Relaxed point defects in GaInTe2 (P63mc)

Each is one defect in a periodic cell, named by the atoms that it adds and removes. Nearby atoms may have rearranged, and its site needn't be the most stable one. Unless it was free, the lattice is the bulk crystal's, which may come from another functional.

Ga in place of one Te atom (Ga33In32Te63, charge -1), relaxed in r2SCAN+rVV10:
128
Lattice="16.7576 0 0 8.3788 14.5125 0 0 0 17.2947" pbc="T T T"
Te 4.238 2.416 1.632
Te 12.517 2.421 1.637
Te 14.636 6.088 1.649
Te 18.876 6.093 1.636
Te 10.489 13.261 1.644
Te 23.008 13.258 1.637
Te 8.375 2.423 1.673
Te 6.281 6.047 1.682
Te 10.47 6.045 1.678
Te 8.375 9.674 1.679
Te 12.561 9.672 1.678
Te 16.75 9.674 1.671
Te 20.947 9.677 1.675
Te 14.656 13.302 1.672
Te 18.846 13.3 1.671
Ga 16.761 2.424 2.062
Ga 16.744 0.071 2.675
Ga 14.722 3.595 2.685
Ga 18.797 3.597 2.682
Ga 4.165 0.011 2.861
Ga 8.372 0.004 2.874
Ga 12.576 0.014 2.859
Ga 6.279 3.616 2.878
Ga 10.471 3.621 2.878
Ga 16.758 7.239 2.865
Ga 8.377 7.258 2.881
Ga 12.574 7.264 2.881
Ga 20.934 7.265 2.881
Ga 10.477 10.892 2.88
Ga 14.655 10.885 2.878
Ga 18.847 10.884 2.876
Ga 23.028 10.891 2.882
In 2.116 3.639 5.326
In 14.648 3.643 5.331
In 8.375 14.5 5.321
In 4.16 0.011 5.472
In 8.372 0.008 5.483
In 12.587 0.019 5.471
In 6.272 3.619 5.486
In 10.486 3.625 5.486
In 12.585 7.249 5.489
In 16.764 7.234 5.476
In 20.932 7.249 5.489
In 8.377 7.256 5.493
In 10.47 10.896 5.488
In 14.655 10.879 5.486
In 18.858 10.888 5.484
In 23.036 10.904 5.49
Te 16.759 2.421 6.798
Te 4.161 2.43 6.913
Te 8.377 2.424 6.934
Te 12.592 2.435 6.914
Te 6.276 6.043 6.934
Te 10.476 6.048 6.935
Te 14.669 6.019 6.917
Te 18.848 6.013 6.92
Te 8.37 9.681 6.935
Te 12.558 9.673 6.938
Te 16.757 9.667 6.917
Te 20.944 9.672 6.936
Te 10.434 13.321 6.911
Te 14.642 13.309 6.915
Te 18.856 13.317 6.914
Te 23.064 13.328 6.913
Te 2.095 1.21 10.321
Te 6.281 1.207 10.327
Te 10.487 1.206 10.328
Te 14.67 1.211 10.319
Te 4.188 4.834 10.326
Te 8.383 4.834 10.323
Te 12.578 4.834 10.326
Te 16.763 4.833 10.319
Te 6.286 8.465 10.324
Te 10.479 8.467 10.324
Te 14.675 8.46 10.331
Te 18.85 8.459 10.33
Te 8.383 12.098 10.323
Te 12.569 12.101 10.326
Te 16.762 12.093 10.31
Te 20.953 12.1 10.327
Ga 0.002 0.005 11.542
Ga 2.092 3.625 11.545
Ga 6.285 3.628 11.539
Ga 10.48 3.627 11.538
Ga 14.673 3.625 11.544
Ga 4.191 7.254 11.539
Ga 8.382 7.255 11.536
Ga 12.573 7.255 11.538
Ga 6.289 10.887 11.538
Ga 10.475 10.888 11.539
Ga 14.668 10.888 11.531
Ga 18.853 10.885 11.532
Ga 16.762 14.509 11.531
Ga 4.182 0.006 11.551
Ga 12.585 0.005 11.552
Ga 16.761 7.239 11.556
In 6.285 3.628 14.146
In 10.479 3.629 14.146
In 4.189 7.255 14.146
In 8.381 7.257 14.144
In 12.571 7.258 14.146
In 6.286 10.887 14.146
In 10.475 10.888 14.147
In 14.667 10.888 14.137
In 18.852 10.887 14.137
In 16.76 14.51 14.136
In 4.18 0.006 14.165
In 12.584 0.005 14.165
In 16.759 0.011 14.156
In 14.674 3.623 14.157
In 18.844 3.624 14.159
In 16.757 7.236 14.17
Te 2.084 1.22 15.635
Te 6.294 1.209 15.592
Te 10.474 1.21 15.588
Te 14.681 1.22 15.635
Te 4.192 4.839 15.594
Te 8.383 4.841 15.591
Te 12.576 4.842 15.593
Te 16.76 4.817 15.644
Te 6.288 8.467 15.592
Te 10.476 8.469 15.592
Te 14.666 8.474 15.592
Te 18.855 8.472 15.59
Te 8.382 12.1 15.595
Te 12.576 12.093 15.594
Te 16.761 12.097 15.59
Te 20.947 12.092 15.594
